Relaxed structures: amorphous SiO2/HfO2 with an oxide layer of 50% Cs and 50% V

Each slab has the added oxide between SiO2 below and HfO2 above. Learned potentials melted, quenched and relaxed it. DFT then relaxed only its middle, for up to 12 steps.

A slab (Cs4Hf24O108Si24V4), relaxed in r2SCAN:
164
Lattice="10.5 0 0 0 10.5 0 0 0 30" pbc="T T F"
O 3.835 1.949 5.146
O 5.42 7.312 5.145
O 4.566 9.791 5.228
O 7.179 9.641 5.306
O 4.214 4.76 5.393
O 2.009 0.063 5.58
O 0.617 8.298 5.637
O 9.753 10.49 5.638
O 2.869 7.014 5.684
Si 5.799 8.831 5.711
Si 3.579 0.453 5.789
O 0.619 5.64 5.772
Si 4.319 6.324 5.888
O 7.817 1.751 5.995
Si 3.627 3.347 5.992
Si 8.202 0.136 6.118
Si 0.658 9.84 6.134
O 2.006 3.444 6.17
Si 1.352 7.005 6.232
O 9.778 3.491 6.28
Si 0.667 4.243 6.602
Si 8.435 2.931 6.98
O 5.976 8.555 7.304
O 3.978 0.544 7.367
O 4.425 3.103 7.388
O 7.401 4.099 7.503
O 4.625 6.351 7.491
O 0.725 9.852 7.743
O 8.092 10.269 7.713
O 1.272 7.04 7.866
Si 4.677 1.736 8.226
O 0.771 4.534 8.201
O 8.822 2.155 8.347
Si 5.634 7.336 8.317
O 6.238 1.427 8.55
Si 7.788 0.97 8.761
O 6.863 6.361 8.767
Si 6.783 4.725 8.941
Si 1.422 5.829 8.927
O 1.63 1.422 9.068
Si 1.446 10.285 9.103
O 3.005 5.872 9.299
O 5.224 4.432 9.404
O 2.901 9.641 9.499
O 4.998 8.021 9.629
O 4.088 1.584 9.734
O 7.609 4.224 10.234
O 8.054 0.51 10.255
Si 2.591 1.921 10.292
O 0.437 9.93 10.319
O 1.044 6.088 10.532
Si 3.938 8.874 10.509
O 2.874 3.47 10.612
Si 4.378 4.155 10.781
Si 2.688 6.325 10.857
O 2.958 7.839 11.293
O 1.882 1.223 11.597
O 3.811 5.456 11.637
O 4.762 9.695 11.627
O 5.456 3.412 11.717
Si 0.654 0.123 11.779
Si 8.172 0.928 11.813
Si 7.079 3.859 11.797
O 7.849 2.457 12.126
Cs 9.078 7.076 12.127
O 9.726 0.705 12.262
O 7.143 10.467 12.583
O 7.304 4.989 12.831
O 1.099 9.524 12.844
Si 5.687 9.795 13
O 6.208 8.289 13.513
O 1.495 6.916 13.757
V 1.679 8.474 14.14
O 5.025 0.028 14.261
Cs 4.476 5.53 14.543
O 3.334 8.743 14.451
O 9.697 5.841 14.801
Si 6.99 8.187 14.955
O 8.433 8.884 14.995
O 7.079 6.609 15.351
Cs 6.861 1.939 15.501
O 0.876 8.984 15.58
V 4.359 9.342 15.901
V 8.621 5.908 15.984
Cs 0.787 3.081 16.088
O 6.076 8.98 16.057
Hf 9.689 9.173 16.572
O 8.658 4.375 16.743
O 3.926 0.144 16.849
O 3.525 3.943 16.803
O 3.82 8.043 16.839
O 9.152 0.5 17.027
O 9.101 7.205 17.107
O 6.124 4.012 17.523
V 4.558 3.995 18.078
O 1.753 1.834 18.508
O 1.69 6.213 18.494
O 10.089 9.013 18.567
O 7.228 2.063 18.713
O 4.489 2.252 18.678
O 4.441 5.751 18.651
Hf 3.248 0.628 18.826
Hf 8.141 4.019 18.765
O 7.215 5.954 18.788
Hf 3.214 7.387 18.763
O 7.554 9.249 18.837
O 2.354 9.276 18.773
Hf 8.664 0.619 19.01
O 9.645 2.623 19.17
Hf 8.707 7.386 19.223
O 9.599 5.397 19.353
O 4.876 7.752 20.019
O 4.87 0.282 20.08
Hf 0.81 2.171 20.212
Hf 5.884 2.203 20.23
O 4.869 4.014 20.244
Hf 0.845 5.815 20.232
Hf 5.831 5.839 20.215
Hf 0.855 9.222 20.227
Hf 6.18 9.27 20.32
O 10.143 0.391 20.364
O 10.152 7.562 20.604
O 2.168 0.536 20.709
O 1.649 3.989 20.673
O 7.321 3.968 20.652
O 2.2 7.472 20.698
O 7.349 0.539 20.764
O 7.339 7.492 20.788
O 0.918 2.244 22.387
O 6.163 2.26 22.386
O 0.922 5.747 22.388
O 6.167 5.75 22.386
O 6.165 9.247 22.379
O 0.915 9.253 22.381
O 3.442 2.254 22.585
O 8.692 2.253 22.58
O 8.697 5.748 22.575
O 3.445 5.751 22.581
O 8.689 9.249 22.585
O 3.442 9.252 22.574
Hf 2.327 0.501 22.867
Hf 7.579 0.502 22.867
Hf 2.329 4.002 22.873
Hf 7.576 4.002 22.87
Hf 2.329 7.502 22.865
Hf 7.578 7.497 22.867
Hf 10.163 2.249 23.969
Hf 4.913 2.253 23.971
Hf 10.162 5.747 23.968
Hf 4.914 5.752 23.971
Hf 10.165 9.248 23.966
Hf 4.913 9.251 23.962
O 0.956 0.497 24.341
O 6.205 0.503 24.334
O 0.956 3.997 24.343
O 6.207 4.004 24.345
O 0.956 7.504 24.335
O 6.207 7.502 24.338
O 3.766 0.5 24.393
O 9.016 0.502 24.395
O 3.765 4.005 24.402
O 9.015 4.002 24.397
O 3.766 7.505 24.392
O 9.016 7.494 24.395

A slab (Cs4Hf24O108Si24V4), relaxed in r2SCAN:
164
Lattice="10.5 0 0 0 10.5 0 0 0 30" pbc="T T F"
O 3.696 0.195 5.151
O 1.957 2.213 5.189
O 0.95 10.071 5.238
O 6.264 9.827 5.351
O 7.103 7.134 5.524
O 8.821 9.131 5.534
Si 2.177 0.62 5.611
O 6.562 4.452 5.619
O 9.173 5.46 5.615
O 1.336 4.87 5.705
O 0.394 7.495 5.866
Si 5.102 0.3 6.008
O 3.919 3.954 5.964
Si 7.304 8.705 5.979
Si 10.387 9.056 6.022
O 5.554 1.892 6.127
Si 2.313 3.588 6.055
Si 7.601 5.665 6.061
Si 0.138 5.901 6.216
Si 5.445 3.518 6.421
O 2.238 0.575 7.22
O 4.855 10.169 7.492
O 2.057 3.175 7.603
O 6.982 8.707 7.593
O 10.259 9.547 7.565
O 7.612 5.646 7.684
O 0.058 5.784 7.83
O 5.776 3.847 8.011
Si 1.889 1.726 8.287
O 4.657 7.613 8.397
Si 5.565 8.991 8.357
O 2.107 7.078 8.643
O 0.335 1.472 8.683
Si 6.919 4.729 8.815
Si 10.296 10.442 8.893
Si 0.8 6.27 9.176
O 8.033 3.565 9.291
O 2.999 1.57 9.396
O 8.787 10.457 9.448
Si 3.455 7.35 9.488
O 5.826 9.568 9.829
O 0.888 9.842 9.911
O 1.329 5.04 10.115
O 10.389 7.319 10.074
O 6.449 5.407 10.221
O 3.239 8.763 10.295
O 3.575 6.098 10.557
Si 8.417 3.236 10.833
Si 3.381 1.76 10.93
Si 8.593 0.243 11.021
Si 2.066 9.611 10.998
O 4.891 1.289 11.112
O 9.145 1.795 11.212
Si 2.593 4.907 11.173
O 3.005 3.308 11.295
O 9.402 4.452 11.329
Si 5.607 10.301 11.284
Si 10.315 8.121 11.503
O 7.152 0.246 11.658
O 2.447 0.566 11.654
O 7.059 3.352 11.717
O 9.394 9.478 11.719
Si 6.354 4.852 11.828
O 1.296 8.605 12.043
O 5.02 9.42 12.42
O 9.71 6.998 12.495
O 4.997 4.969 12.571
O 1.969 5.278 12.648
Si 9.149 5.47 12.568
O 7.551 5.631 12.761
Cs 0.654 1.67 13.791
O 10.058 4.792 13.766
Cs 3.933 7.4 13.883
Si 1.117 5.245 14.035
Cs 7.301 9.109 14.203
O 1.079 6.753 14.635
O 1.762 4.213 15.112
O 10.266 9.418 15.212
V 10.396 7.715 15.58
O 8.936 7.027 15.701
O 5.291 10.476 15.657
O 2.503 10.403 15.8
Cs 6.509 4.724 15.889
V 4.066 10.09 16.628
V 2.683 4.321 16.71
O 3.519 5.692 16.681
Hf 0.872 10.209 16.843
O 3.881 3.109 17.006
O 0.458 1.568 17.146
O 0.633 7.93 17.099
O 4.097 8.407 17.063
O 4.145 0.471 18.096
O 1.665 4.32 18.116
O 1.706 9.688 18.573
O 6.246 3.693 18.848
O 5.988 6.486 18.822
O 6.081 8.991 18.84
O 9.326 9.134 18.787
Hf 4.422 2.389 18.87
O 9.071 3.777 18.86
O 6.313 1.373 18.967
O 9.062 1.436 19.016
Hf 0.431 2.556 18.953
O 9.393 6.607 18.965
Hf 4.334 7.763 18.978
O 2.404 6.904 19.055
O 2.375 1.915 19.211
Hf 0.568 7.907 19.248
Hf 7.703 7.86 19.312
V 7.674 2.62 19.547
O 4.006 4.088 20.033
Hf 2.374 0.151 20.285
Hf 5.85 5.132 20.329
Hf 2.343 5.279 20.296
O 3.996 9.268 20.297
Hf 5.873 10.387 20.328
O 0.672 4.056 20.433
Hf 9.413 5.155 20.368
Hf 9.377 10.431 20.401
O 0.511 1.307 20.723
O 0.616 9.276 20.727
O 4.271 1.274 20.77
O 7.64 3.857 20.832
O 0.603 6.522 20.842
O 4.233 6.479 20.796
O 7.611 6.454 20.821
O 7.659 9.243 20.764
O 7.63 1.312 20.91
O 2.379 0.122 22.482
O 5.883 0.122 22.482
O 9.382 0.122 22.483
O 2.386 5.373 22.482
O 5.888 5.372 22.479
O 9.383 5.371 22.481
O 2.387 2.65 22.682
O 5.889 2.651 22.679
O 9.386 2.65 22.681
O 2.386 7.901 22.677
O 5.885 7.9 22.674
O 9.386 7.9 22.677
Hf 0.635 1.538 22.968
Hf 4.138 1.54 22.967
Hf 7.636 1.538 22.968
Hf 0.636 6.789 22.964
Hf 4.135 6.789 22.962
Hf 7.636 6.788 22.962
Hf 2.387 4.124 24.069
Hf 5.889 4.127 24.067
Hf 9.386 4.124 24.069
Hf 2.385 9.376 24.067
Hf 5.884 9.373 24.066
Hf 9.384 9.374 24.067
O 0.633 0.17 24.441
O 4.133 0.171 24.439
O 7.634 0.171 24.443
O 0.637 5.419 24.437
O 4.138 5.42 24.436
O 7.636 5.423 24.44
O 0.635 2.978 24.496
O 4.14 2.98 24.493
O 7.637 2.981 24.493
O 0.635 8.229 24.489
O 4.136 8.229 24.49
O 7.633 8.23 24.486

A slab (Cs4Hf24O108Si24V4), relaxed in r2SCAN:
164
Lattice="10.5 0 0 0 10.5 0 0 0 30" pbc="T T F"
O 6.327 1.685 5.146
O 8.274 3.358 5.064
O 5.627 4.313 5.38
O 10.084 5.055 5.473
O 4.597 10.316 5.506
O 1.891 0.118 5.604
Si 6.782 3.162 5.636
O 0.167 2.249 5.779
Si 9.652 3.538 5.92
O 1.067 7.062 5.926
O 9.02 7.674 5.946
O 9.786 10.264 5.905
O 7.184 9.766 6.008
Si 5.993 0.391 6.074
O 3.271 8.268 6.146
O 3.303 5.57 6.221
Si 3.222 9.884 6.226
Si 0.534 0.724 6.308
Si 10.114 6.482 6.284
Si 8.67 9.215 6.436
Si 4.653 4.762 6.645
Si 2.508 6.942 6.638
O 6.888 3.154 7.264
O 4.352 3.371 7.482
O 9.363 3.619 7.503
O 5.704 0.952 7.597
O 5.41 5.811 7.611
O 3.261 10.345 7.778
O 0.81 0.624 7.938
O 9.987 6.098 7.876
Si 5.638 2.513 8.07
O 8.748 9.251 8.058
O 2.224 7.022 8.23
Si 9.175 4.836 8.542
O 6.569 7.898 8.556
Si 2.168 0.381 8.827
O 7.698 5.417 8.806
Si 6.348 6.304 8.811
Si 7.706 8.858 9.201
O 2.517 1.937 9.304
O 5.81 2.736 9.638
Si 2.272 6.403 9.721
O 2.624 4.784 9.779
O 9.706 4.263 9.949
O 7.167 10.234 9.883
O 2.26 9.908 10.139
O 5.63 6.081 10.242
Si 2.521 3.201 10.345
O 3.357 7.449 10.353
O 8.372 7.932 10.351
O 0.896 6.689 10.571
O 4.858 9.635 10.823
Si 3.388 8.977 10.894
Si 5.408 2.758 11.204
O 1.181 3.128 11.233
O 3.79 2.875 11.318
Si 6.301 10.262 11.26
Si 10.183 3.743 11.411
O 5.988 1.306 11.776
Si 5.753 5.764 11.825
O 5.924 4.131 11.93
Si 8.044 7.833 11.938
Si 0.366 6.559 12.113
O 9.289 2.689 12.191
O 7.148 9.209 12.241
O 10.28 5.082 12.345
O 7.107 6.554 12.344
O 9.615 7.599 12.478
O 3.08 8.784 12.478
O 4.43 6.35 12.632
O 1.693 6.712 13.065
Si 3.223 7.317 13.228
V 8.505 2.37 13.851
O 7.944 0.831 13.972
O 7.275 3.384 14.202
Cs 0.471 10.125 14.258
O 3.442 7.704 14.768
O 8.608 8.309 15.048
O 9.622 2.529 15.254
Cs 5.342 1.576 15.454
O 5.971 9.065 15.835
O 5.532 6.381 15.955
Cs 8.297 5.343 16.051
V 4.739 7.763 16.064
V 7.738 8.971 16.253
O 2.235 0.661 16.465
O 8.642 10.443 16.641
Hf 9.234 1.809 17.103
V 2.247 1.921 17.502
O 3.668 2.84 17.506
O 0.638 2.724 17.577
O 7.668 2.76 17.55
O 3.945 7.884 17.558
O 7.856 7.915 17.579
Cs 0.701 8.055 17.801
O 2.304 1.457 19.198
O 9.377 1.584 19.194
O 5.763 1.737 19.408
O 5.787 4.209 19.421
O 5.83 9.563 19.4
O 2.243 4.073 19.549
O 9.335 4.157 19.47
O 5.845 7.006 19.502
O 2.47 9.278 19.451
O 9.197 9.313 19.47
Hf 7.484 2.86 19.638
Hf 4.199 8.303 19.624
Hf 4.11 2.906 19.716
Hf 7.471 8.331 19.668
Hf 0.491 2.898 19.758
O 0.556 6.454 20.566
O 3.721 6.665 20.72
O 7.888 6.696 20.8
Hf 2.242 0.052 20.946
Hf 9.385 0.123 20.918
Hf 5.827 5.534 20.88
Hf 5.798 0.381 20.984
Hf 2.209 5.431 21.027
Hf 9.391 5.434 21.032
O 0.589 1.399 21.056
O 3.953 1.429 21.118
O 7.642 1.409 21.063
O 4.119 4.187 21.403
O 7.501 4.188 21.378
O 4.14 9.385 21.436
O 7.482 9.401 21.449
O 0.522 4.061 21.501
O 0.563 9.454 21.52
O 2.306 0.054 23.095
O 5.807 0.058 23.096
O 9.298 0.058 23.096
O 2.306 5.305 23.099
O 5.808 5.309 23.101
O 9.299 5.31 23.102
O 2.309 2.779 23.29
O 5.811 2.781 23.296
O 9.309 2.782 23.294
O 2.309 8.028 23.292
O 5.809 8.03 23.296
O 9.307 8.031 23.294
Hf 0.559 3.894 23.582
Hf 4.059 3.894 23.582
Hf 7.559 3.899 23.585
Hf 0.559 9.142 23.578
Hf 4.061 9.143 23.579
Hf 7.558 9.148 23.582
Hf 2.309 1.307 24.678
Hf 5.81 1.308 24.681
Hf 9.308 1.309 24.68
Hf 2.309 6.557 24.682
Hf 5.81 6.559 24.686
Hf 9.307 6.56 24.685
O 0.556 0.013 25.047
O 4.058 0.012 25.05
O 7.557 0.014 25.058
O 0.56 2.454 25.107
O 4.058 2.454 25.108
O 7.56 2.456 25.108
O 0.557 5.264 25.053
O 4.059 5.263 25.055
O 7.556 5.265 25.063
O 0.559 7.705 25.108
O 4.058 7.705 25.109
O 7.56 7.707 25.11

A slab (Cs4Hf24O108Si24V4), relaxed in r2SCAN:
164
Lattice="10.5 0 0 0 10.5 0 0 0 31" pbc="T T F"
O 10.432 10.447 5.421
O 2.629 0.649 5.522
O 0.204 5.222 5.519
O 7.85 9.579 5.544
O 2.8 4.302 5.639
O 0.784 2.546 5.699
O 8.093 5.905 5.71
O 5.471 4.987 5.751
O 6.049 7.687 5.903
O 9.876 7.841 5.872
O 5.212 10.276 5.918
Si 1.084 0.961 6.003
Si 1.238 4.073 6.1
Si 9.383 9.387 6.114
O 4.524 2.376 6.234
Si 6.55 6.152 6.217
Si 9.622 6.257 6.219
Si 4.257 4.004 6.334
Si 6.425 9.243 6.302
Si 4.026 0.804 6.39
O 1.032 0.646 7.59
O 1.184 4.244 7.712
O 9.28 9.691 7.719
O 6.723 6.075 7.811
O 9.85 6.064 7.838
O 3.598 0.367 7.924
O 4.113 4.438 7.891
O 6.734 9.429 7.904
Si 2.177 0.593 8.712
Si 0.467 5.274 8.732
Si 8.024 10.09 8.668
O 7.815 1.216 8.758
O 5.628 2.714 9.038
Si 4.599 3.923 9.392
Si 6.876 5.758 9.355
O 1.317 6.489 9.468
O 2.398 1.813 9.7
O 8.106 4.725 9.734
O 1.464 9.941 9.675
Si 6.73 1.853 9.784
O 0.244 4.22 9.933
O 5.5 5.155 9.948
O 8.179 9.508 10.139
O 5.877 0.553 10.24
O 7.165 7.066 10.25
O 3.706 3.505 10.673
Si 1.701 6.913 11.001
O 7.379 2.69 11.069
O 3.319 7.074 11.146
Si 0.967 9.928 11.244
Si 2.831 2.035 11.274
Si 8.192 4.114 11.258
Si 0.615 4.169 11.507
O 1.091 8.315 11.567
Si 5.408 0.232 11.733
Si 8.316 9.612 11.732
O 4.587 9.351 11.843
O 1.898 0.583 11.909
O 1.145 5.665 11.93
Si 7.172 6.895 11.867
O 9.874 10.187 11.864
O 1.688 3.064 12.028
O 9.602 3.801 12.04
O 4.299 1.434 12.063
O 7.572 5.329 12.197
Si 4.263 7.823 12.232
O 5.657 7.037 12.4
O 8.159 8.101 12.369
O 6.982 10.449 12.393
Cs 4.415 4.447 13.616
O 3.499 7.689 13.639
Cs 0.587 1.366 14.634
O 6.849 7.036 14.913
Si 3.175 7.955 15.197
O 1.925 8.963 15.457
O 2.806 6.523 15.9
O 3.361 1.111 16.122
O 4.299 8.711 16.078
Cs 6.843 10.081 16.145
O 8.458 5.225 16.203
V 6.913 6.224 16.3
O 3.062 3.821 16.486
O 5.429 5.372 16.636
Cs 10.415 7.371 16.796
O 0.006 3.369 17.023
Hf 2.83 9.847 17.106
V 3.567 2.394 17.212
O 1.003 0.15 17.354
V 9.079 4.119 17.427
O 5.215 2.567 17.47
Hf 3.569 5.646 17.493
O 7.032 7.361 17.549
O 7.919 2.948 17.633
O 4.634 10.358 18.516
O 2.612 2.115 18.692
O 4.11 7.214 18.714
O 2.095 8.813 18.706
O 2.154 5.006 18.825
O 9.848 4.822 18.907
O 7.136 1.115 19.044
O 7.324 5.129 18.984
O 9.444 8.986 19.007
Hf 6.326 3.273 19.086
Hf 0.543 10.177 19.22
O 10.261 1.623 19.344
Hf 0.867 3.412 19.329
O 4.82 4.806 19.361
Hf 6.036 6.696 19.372
O 6.528 8.841 19.527
V 5.921 10.488 19.674
O 5.12 2.081 20.252
Hf 3.268 8.481 20.416
Hf 8.719 5.205 20.645
O 2.182 10.441 20.572
Hf 8.63 1.48 20.651
O 7.634 3.245 20.67
Hf 3.237 5.345 20.69
Hf 8.46 8.633 20.686
Hf 3.3 1.603 20.76
O 2.164 6.959 20.839
O 2.345 3.394 20.889
O 7.377 6.832 20.878
O 10.203 3.546 21.036
O 9.831 6.875 21.046
O 4.785 6.899 21.13
O 4.694 10.231 21.055
O 9.938 10.275 21.145
O 7.385 10.437 21.164
O 3.507 8.696 22.562
O 8.894 1.632 22.745
O 8.885 5.061 22.721
O 3.614 5.176 22.702
O 0.877 8.606 22.809
O 8.853 8.557 22.79
O 3.689 1.64 22.866
O 0.954 5.144 22.869
O 0.894 1.488 22.955
Hf 0.054 3.352 23.096
Hf 10.347 6.806 23.115
Hf 4.88 10.301 23.102
O 6.149 4.845 23.158
Hf 10.265 10.303 23.179
Hf 5.09 6.671 23.286
O 6.125 8.697 23.329
O 6.2 1.212 23.754
Hf 5.001 3.15 24.244
Hf 2.364 8.579 24.224
Hf 7.728 5.03 24.343
Hf 2.483 5.28 24.378
Hf 7.786 8.372 24.38
Hf 2.416 1.393 24.476
Hf 7.961 1.693 24.475
O 1.64 3.357 24.547
O 9.224 3.356 24.622
O 9.034 6.782 24.684
O 1.22 6.897 24.713
O 3.712 7.109 24.66
O 3.659 10.116 24.672
O 6.594 6.722 24.803
O 1.109 10.239 24.785
O 8.632 10.267 24.828
O 6.811 3.302 25.184
O 4.172 4.635 25.164
O 3.942 2.083 25.484

A slab (Cs4Hf24O108Si24V4), relaxed in r2SCAN:
164
Lattice="10.5 0 0 0 10.5 0 0 0 30" pbc="T T F"
O 8.019 7.15 5.123
O 6.321 9.27 5.229
O 5.318 6.712 5.375
O 4.869 4.063 5.516
O 8.17 0.663 5.579
Si 6.573 7.713 5.702
O 5.598 1.404 5.751
O 0.346 6.641 5.771
O 3.066 2.214 5.929
Si 6.651 0.181 6.016
O 2.818 5.676 6.022
Si 4.449 5.534 6.116
O 0.367 1.914 6.167
Si 4.62 2.615 6.248
Si 9.285 6.987 6.162
O 8.524 3.012 6.348
Si 9.27 1.555 6.444
O 1.88 10.378 6.494
Si 1.857 1.486 6.726
Si 1.638 6.504 6.772
O 9.398 8.479 6.814
O 8.886 5.684 7.044
O 2.342 7.92 7.092
O 6.735 7.722 7.321
Si 8.494 4.187 7.461
O 6.513 10.289 7.614
O 4.791 5.529 7.711
Si 1.972 9.331 7.727
O 9.37 0.597 7.767
O 4.869 2.918 7.85
Si 9.541 9.507 8.07
O 7.057 4.287 8.161
O 1.124 5.967 8.239
O 2.27 1.735 8.314
Si 6.81 8.898 8.431
O 9.59 3.572 8.489
Si 5.484 4.293 8.506
O 0.569 9.319 8.564
O 3.149 9.835 8.719
O 8.325 9.08 9.066
Si 2.713 0.718 9.501
O 5.811 8.607 9.639
Si 1.482 5.93 9.844
Si 9.757 3.878 10.086
O 5.327 4.495 10.073
O 2.875 5.212 10.264
O 3.963 1.148 10.421
O 0.223 5.108 10.399
O 1.486 0.464 10.524
O 1.446 7.384 10.537
O 10.358 2.592 10.825
O 8.35 4.199 10.86
Si 4.284 5.257 11.072
Si 5.499 8.233 11.201
Cs 7.923 0.684 11.3
O 4.703 6.828 11.288
O 9.615 7.454 11.688
O 4.793 9.557 11.82
Si 4.169 0.554 11.934
O 6.925 8.15 11.948
Si 0.757 7.596 12.028
Si 1.328 0.17 12.111
Si 0.319 2.725 12.432
O 4.446 4.367 12.422
O 0.845 9.188 12.36
Si 8.196 4.208 12.499
O 5.127 1.635 12.624
O 2.797 0.392 12.768
O 0.2 1.098 12.82
O 1.696 3.307 12.78
V 8.296 7.402 12.789
O 6.886 3.351 12.863
O 9.461 3.402 13.127
O 8.005 5.691 13.084
Si 5.296 3.184 13.158
O 1.26 6.734 13.206
O 8.681 8.261 14.071
O 5.012 3.134 14.723
O 5.021 7.274 14.724
Cs 1.946 4.841 15.178
Cs 1.682 8.802 15.374
Cs 8.63 1.288 15.555
O 8.301 5.289 15.81
V 5.11 6.954 16.299
O 5.055 5.111 16.441
V 5.085 3.409 16.512
O 6.526 7.678 16.95
O 6.559 2.612 16.951
O 3.637 2.67 16.954
O 3.634 7.551 16.994
V 9.093 5.404 17.186
O 10.24 6.703 17.176
O 9.611 3.777 17.666
O 8.141 5.994 18.612
O 1.616 8.945 18.669
O 1.568 1.196 18.76
O 8.616 1.358 18.8
O 1.662 3.678 18.828
O 5.09 3.665 18.76
O 8.678 8.748 18.773
O 5.069 1.137 18.887
O 1.708 6.439 18.94
O 5.112 6.409 18.907
O 5.105 8.919 18.867
Hf 6.708 2.31 19.043
Hf 0.028 7.762 19.027
Hf 6.797 7.767 19.015
Hf 3.34 2.486 19.102
Hf 10.481 2.489 19.093
Hf 3.392 7.719 19.091
O 7.055 3.884 20.288
Hf 1.67 5.062 20.34
Hf 5.14 5.066 20.325
Hf 1.621 10.336 20.301
Hf 8.641 10.302 20.29
O 10.229 3.959 20.449
Hf 8.585 5.165 20.448
Hf 5.095 10.272 20.369
O 6.914 9.221 20.53
O 10.399 9.234 20.541
O 3.406 3.932 20.583
O 3.307 9.185 20.577
O 10.257 6.517 20.686
O 3.309 1.228 20.772
O 6.853 1.203 20.779
O 10.371 1.256 20.773
O 3.407 6.439 20.813
O 6.902 6.476 20.806
O 1.603 0.085 22.456
O 5.113 0.086 22.458
O 8.608 0.087 22.457
O 1.608 5.334 22.462
O 5.103 5.335 22.464
O 8.613 5.338 22.464
O 1.612 2.613 22.645
O 5.106 2.614 22.65
O 8.609 2.613 22.65
O 1.609 7.859 22.654
O 5.108 7.861 22.652
O 8.606 7.862 22.653
Hf 3.358 1.496 22.936
Hf 6.858 1.496 22.938
Hf 10.36 1.494 22.937
Hf 3.358 6.742 22.947
Hf 6.857 6.746 22.944
Hf 10.357 6.743 22.947
Hf 1.611 4.078 24.043
Hf 5.107 4.078 24.045
Hf 8.611 4.079 24.043
Hf 1.608 9.329 24.041
Hf 5.109 9.33 24.041
Hf 8.608 9.333 24.042
O 3.356 0.119 24.404
O 6.86 0.125 24.413
O 10.357 0.123 24.412
O 3.354 5.369 24.421
O 6.858 5.372 24.415
O 10.363 5.371 24.421
O 3.358 2.926 24.47
O 6.858 2.932 24.466
O 10.362 2.929 24.463
O 3.36 8.179 24.473
O 6.857 8.182 24.47
O 10.356 8.181 24.47

A slab (Cs4Hf24O108Si24V4), relaxed in r2SCAN:
164
Lattice="10.5 0 0 0 10.5 0 0 0 31" pbc="T T F"
O 5.676 0.878 5.487
O 5.989 3.707 5.62
O 4.788 8.552 5.703
O 7.83 5.786 5.895
O 5.156 6.067 6.25
O -0.001 6.681 6.342
Si 5.198 10.013 6.306
Si 5.959 2.256 6.37
Si 6.423 5.077 6.396
O 2.629 6.923 6.382
Si 4.192 7.309 6.609
Si 8.938 6.659 6.75
O 8.448 8.192 6.743
O 2.158 2.069 6.764
O 1.403 4.589 6.759
O 8.978 0.225 6.978
O 7.445 2.252 6.993
O 3.774 10.405 6.976
Si 1.363 6.176 7.082
O 10.113 2.678 7.285
O 6.44 9.789 7.328
Si 1.163 3.161 7.446
O 4.737 2.256 7.47
Si 8.029 9.513 7.536
Si 3.377 1.341 7.56
Si 8.837 1.728 7.59
O 6.666 4.734 7.99
O 4.245 7.67 8.207
O 8.926 6.031 8.26
O 1.363 6.406 8.71
O 6.693 7.176 8.831
Si 7.486 5.762 8.944
O 1.645 3.34 9.001
O 2.813 1.052 9.057
O 8.263 9.516 9.146
O 8.643 1.626 9.198
Si 5.213 7.354 9.447
Si 2.28 2.252 10.021
Si 8.664 0.241 10.071
Si 0.917 6.844 10.195
O 5.408 8.778 10.34
O 4.829 6.114 10.416
O 9.977 7.658 10.411
O 7.801 5.491 10.489
O 1.734 8.267 10.586
O 10.157 10.363 10.576
O 3.553 2.914 10.707
O 5.148 0.895 10.949
Si 0.295 8.947 11.048
O 5.85 3.663 11.122
O 7.517 0.106 11.206
O 1.32 1.787 11.219
Si 5.958 10.024 11.234
O 0.92 5.672 11.295
Si 4.874 2.397 11.473
Si 5.232 5.094 11.651
Si 7.851 6.183 11.963
O 7.838 7.836 12.084
O 10.453 3.596 12.568
O 3.937 4.846 12.586
O 6.394 5.776 12.574
Si 0.952 2.354 12.705
O 0.373 9.062 12.65
Si 0.204 5.218 12.755
O 9.122 5.718 12.777
O 5.863 9.578 12.822
O 4.707 2.417 13.088
V 7.381 8.863 13.428
O 0.237 1.124 13.498
O 2.242 2.858 13.509
Si 3.685 3.603 13.7
Si 10.356 10.088 13.784
O 8.739 9.918 13.901
O 0.951 5.696 14.038
Cs 3.333 7.228 14.476
O 7.035 7.943 14.671
O 3.979 4.107 15.139
O 0.616 9.534 15.111
Cs 6.412 2.852 15.969
Cs 9.321 6.837 16.614
V 0.974 10.189 16.727
O 2.407 0.579 16.83
O 7.789 0.272 17.027
O 5.08 10.254 16.986
O 10.247 0.804 17.069
Cs 1.82 3.867 17.147
O 0.979 8.93 17.802
O 6.936 8.338 17.927
V 6.48 9.915 17.901
O 4.47 2.523 18.071
Hf 3.756 0.783 18.367
V 8.918 0.781 18.404
O 8.605 2.381 18.595
O 7.63 10.428 19.384
O 9.539 7.98 19.495
O 5.255 10.161 19.477
O 10.102 0.227 19.615
O 2.807 1.921 19.793
O 2.947 4.707 19.791
O 9.217 4.758 19.791
O 2.563 7.408 19.823
O 6.097 4.705 19.919
O 2.64 9.936 19.863
O 6.139 2.167 20.012
O 5.955 7.546 20.133
Hf 0.9 8.6 20.055
Hf 4.34 3.308 20.159
Hf 7.718 3.494 20.251
Hf 7.79 8.395 20.261
Hf 4.176 8.462 20.431
O 0.694 7.027 21.328
Hf 6.137 0.741 21.398
Hf 2.485 5.78 21.359
Hf 2.581 0.797 21.49
O 8.089 1.83 21.487
Hf 9.676 5.699 21.47
Hf 5.994 5.944 21.522
Hf 9.807 0.802 21.616
O 7.943 6.928 21.583
O 0.884 1.837 21.745
O 4.379 1.79 21.727
O 4.188 6.987 21.796
O 0.804 9.71 21.817
O 7.76 9.711 21.825
O 4.398 4.479 21.936
O 4.388 9.758 21.936
O 7.783 4.464 21.994
O 0.844 4.599 21.971
O 2.594 0.375 23.593
O 6.094 0.379 23.594
O 9.586 0.38 23.594
O 2.595 5.625 23.592
O 6.092 5.628 23.592
O 9.586 5.629 23.593
O 2.599 3.099 23.785
O 6.099 3.102 23.79
O 9.598 3.103 23.79
O 2.599 8.35 23.786
O 6.099 8.352 23.79
O 9.597 8.354 23.79
Hf 0.848 4.216 24.077
Hf 4.348 4.217 24.077
Hf 7.847 4.219 24.079
Hf 0.849 9.466 24.077
Hf 4.35 9.466 24.078
Hf 7.847 9.469 24.081
Hf 2.599 1.63 25.177
Hf 6.098 1.631 25.18
Hf 9.597 1.633 25.179
Hf 2.599 6.879 25.175
Hf 6.099 6.879 25.179
Hf 9.597 6.882 25.178
O 0.845 0.337 25.547
O 4.349 0.336 25.549
O 0.845 5.587 25.545
O 4.348 5.585 25.548
O 7.844 0.34 25.554
O 0.851 2.778 25.603
O 4.346 2.778 25.604
O 7.849 2.781 25.605
O 7.843 5.589 25.552
O 0.851 8.027 25.603
O 4.348 8.027 25.604
O 7.85 8.03 25.606
